Relaxed structures: Fm-3m Al(100) on I-4 ZnGa2S4(100)

13 cells of Al(100) on 2 of ZnGa2S4(100), with [05-1] along [001]; the film is strained by +4.1% and +1.9% in the plane and −2.9% along its normal. The learned potential PET-MAD placed the film on the substrate, for up to three pairs of terminations. DFT then relaxed up to 6 Å on each side of the interface, with the rest of the substrate held and the rest of the film rigid, and the same atoms of each slab alone.

The interface (Al78Ga28S56Zn14), relaxed in r2SCAN+rVV10:
176
Lattice="0 10.3367 0 -10.5575 0 0 0 0 43.2" pbc="T T F"
S -9.185 1.212 6.692
S -3.906 1.212 6.692
S -6.634 3.956 6.805
S -1.355 3.956 6.805
Ga -7.953 2.518 7.933
Ga -2.674 2.518 7.933
Zn -10.253 0.399 8.416
Zn -4.974 0.399 8.416
Ga -5.607 4.748 8.528
Ga -0.328 4.748 8.528
S -6.607 6.545 9.445
S -1.328 6.545 9.445
S -9.187 3.785 9.537
S -3.908 3.785 9.537
S -9.174 8.983 9.489
S -3.896 8.983 9.489
S -6.657 1.396 9.552
S -1.378 1.396 9.552
Ga -10.542 7.769 10.845
Ga -5.263 7.769 10.845
Ga -7.892 10.332 10.836
Ga -2.613 10.332 10.836
Zn -7.941 5.214 10.871
Zn -2.662 5.214 10.871
S -9.246 1.339 12.109
S -3.967 1.339 12.109
S -6.547 3.832 12.148
S -1.269 3.832 12.148
S -9.227 6.544 12.244
S -3.949 6.544 12.244
S -6.651 8.981 12.182
S -1.372 8.981 12.182
Zn -5.279 0 13.487
Zn 0 0 13.487
Ga -7.918 2.584 13.487
Ga -2.639 2.584 13.487
Ga -5.279 5.168 13.487
Ga 0 5.168 13.487
S -6.616 6.524 14.747
S -1.337 6.524 14.747
S -9.298 3.813 14.824
S -4.019 3.813 14.824
S -9.178 8.981 14.79
S -3.899 8.981 14.79
S -6.581 1.356 14.867
S -1.302 1.356 14.867
Ga -7.918 0 16.127
Ga -2.639 0 16.127
Zn -7.918 5.168 16.127
Zn -2.639 5.168 16.127
Ga -5.279 7.753 16.127
Ga 0 7.753 16.127
S -9.255 1.356 17.386
S -3.976 1.356 17.386
S -6.538 3.813 17.429
S -1.26 3.813 17.429
S -9.221 6.524 17.506
S -3.942 6.524 17.506
S -6.659 8.981 17.464
S -1.38 8.981 17.464
Zn -5.279 0 18.766
Zn 0 0 18.766
Ga -7.918 2.584 18.766
Ga -2.639 2.584 18.766
Ga -5.279 5.168 18.766
Ga 0 5.168 18.766
S -6.6 6.591 19.977
S -1.326 6.571 19.998
S -9.167 8.929 20.022
S -3.883 8.937 20.036
S -6.579 1.342 20.144
S -9.297 3.821 20.098
S -4.017 3.828 20.105
S -1.301 1.34 20.155
Zn -7.982 5.296 21.327
Zn -2.716 5.293 21.378
Ga -10.523 7.733 21.415
Ga -5.271 7.769 21.416
Ga -7.869 10.236 21.354
Ga -2.583 10.234 21.382
S -6.519 3.979 22.532
S -1.203 3.984 22.546
S -9.258 1.176 22.604
S -4.035 1.178 22.578
S -9.231 6.544 22.84
S -6.61 8.985 22.798
S -1.293 8.953 22.801
S -4.015 6.574 22.863
Ga -7.896 2.623 23.644
Ga -2.619 2.607 23.569
Ga -5.606 5.4 24.186
Ga -0.268 5.42 24.223
Zn -10.29 10.127 24.257
Zn -5.071 10.149 24.283
S -1.574 1.235 25.047
S -9.509 3.486 25.027
S -3.741 3.964 25.017
S -6.345 1.747 25.073
Al -3.103 0.512 26.736
Al -6.329 5.583 26.673
Al -10.495 6.307 26.697
Al -8.002 7.724 26.716
Al -5.395 9.229 26.688
Al -9.545 10.008 26.714
Al -0.567 2.374 26.779
Al -4.805 2.871 26.766
Al -2.28 4.682 26.788
Al -3.781 7.023 26.806
Al -1.483 8.551 26.818
Al -7.258 1.337 27.08
Al -8.644 3.943 27.054
Al -1.047 0.266 28.627
Al -2.683 2.605 28.604
Al -4.301 4.977 28.625
Al -5.13 0.922 28.689
Al -9.274 1.839 28.709
Al -6.639 3.418 28.704
Al -0.201 4.31 28.688
Al -1.838 6.621 28.747
Al -5.92 7.367 28.695
Al -9.957 8.191 28.713
Al -3.496 8.946 28.734
Al -7.53 9.639 28.697
Al -8.349 5.908 28.76
Al -3.058 0.632 30.594
Al -7.154 1.41 30.575
Al -0.669 2.237 30.598
Al -4.67 2.998 30.597
Al -8.746 3.816 30.596
Al -2.285 4.598 30.583
Al -6.306 5.411 30.607
Al -10.38 6.217 30.647
Al -3.874 6.975 30.624
Al -1.45 8.601 30.618
Al -5.516 9.351 30.644
Al -9.582 10.158 30.605
Al -7.944 7.795 30.686
Al -1.042 0.232 32.55
Al -5.103 1.027 32.55
Al -9.163 1.822 32.55
Al -2.666 2.617 32.55
Al -6.727 3.412 32.55
Al -0.23 4.207 32.55
Al -4.291 5.002 32.55
Al -8.351 5.797 32.55
Al -1.854 6.593 32.55
Al -5.915 7.388 32.55
Al -9.975 8.183 32.55
Al -3.478 8.978 32.55
Al -7.539 9.773 32.55
Al -3.074 0.629 34.512
Al -7.134 1.424 34.512
Al -0.637 2.219 34.512
Al -4.698 3.014 34.512
Al -8.758 3.809 34.512
Al -2.261 4.604 34.512
Al -6.322 5.4 34.512
Al -10.383 6.195 34.512
Al -3.886 6.99 34.512
Al -7.946 7.785 34.512
Al -1.449 8.58 34.512
Al -5.51 9.375 34.512
Al -9.57 10.17 34.512
Al -1.044 0.23 36.494
Al -5.104 1.025 36.494
Al -9.165 1.82 36.494
Al -2.668 2.615 36.494
Al -6.728 3.41 36.494
Al -0.231 4.205 36.494
Al -4.292 5.001 36.494
Al -8.353 5.796 36.494
Al -1.856 6.591 36.494
Al -5.916 7.386 36.494
Al -9.977 8.181 36.494
Al -3.48 8.976 36.494
Al -7.54 9.771 36.494

The strained slab of Fm-3m Al(100) alone (Al78), relaxed in r2SCAN+rVV10:
78
Lattice="0 10.3367 0 -10.5575 0 0 0 0 23.04" pbc="T T F"
Al -3.066 0.635 6.692
Al -7.126 1.43 6.692
Al -0.629 2.225 6.692
Al -4.69 3.02 6.692
Al -8.751 3.815 6.692
Al -2.254 4.61 6.692
Al -6.314 5.405 6.692
Al -10.375 6.2 6.692
Al -3.878 6.996 6.692
Al -7.938 7.791 6.692
Al -1.441 8.586 6.692
Al -5.502 9.381 6.692
Al -9.563 10.176 6.692
Al -1.035 0.237 8.639
Al -5.096 1.032 8.639
Al -9.156 1.828 8.639
Al -2.659 2.623 8.639
Al -6.72 3.418 8.639
Al -0.223 4.213 8.639
Al -4.284 5.008 8.639
Al -8.344 5.803 8.639
Al -1.847 6.598 8.639
Al -5.908 7.394 8.639
Al -9.969 8.189 8.639
Al -3.471 8.984 8.639
Al -7.532 9.779 8.639
Al -3.065 0.635 10.566
Al -7.126 1.43 10.566
Al -0.629 2.225 10.566
Al -4.69 3.021 10.566
Al -8.75 3.816 10.566
Al -2.253 4.611 10.566
Al -6.314 5.406 10.566
Al -10.374 6.201 10.566
Al -3.877 6.996 10.566
Al -7.938 7.791 10.566
Al -1.441 8.587 10.566
Al -5.502 9.382 10.566
Al -9.562 10.177 10.566
Al -1.035 0.238 12.505
Al -5.096 1.033 12.505
Al -9.156 1.828 12.505
Al -2.659 2.624 12.505
Al -6.72 3.419 12.505
Al -0.223 4.214 12.505
Al -4.284 5.009 12.505
Al -8.344 5.804 12.505
Al -1.847 6.599 12.505
Al -5.908 7.394 12.505
Al -9.968 8.189 12.505
Al -3.471 8.985 12.505
Al -7.532 9.78 12.505
Al -3.067 0.635 14.466
Al -7.127 1.431 14.466
Al -0.63 2.226 14.466
Al -4.691 3.021 14.466
Al -8.751 3.816 14.466
Al -2.255 4.611 14.466
Al -6.315 5.406 14.466
Al -10.376 6.201 14.466
Al -3.879 6.997 14.466
Al -7.939 7.792 14.466
Al -1.442 8.587 14.466
Al -5.503 9.382 14.466
Al -9.563 10.177 14.466
Al -1.037 0.236 16.448
Al -5.097 1.032 16.448
Al -9.158 1.827 16.448
Al -2.661 2.622 16.448
Al -6.721 3.417 16.448
Al -0.224 4.212 16.448
Al -4.285 5.007 16.448
Al -8.346 5.802 16.448
Al -1.849 6.598 16.448
Al -5.909 7.393 16.448
Al -9.97 8.188 16.448
Al -3.473 8.983 16.448
Al -7.534 9.778 16.448
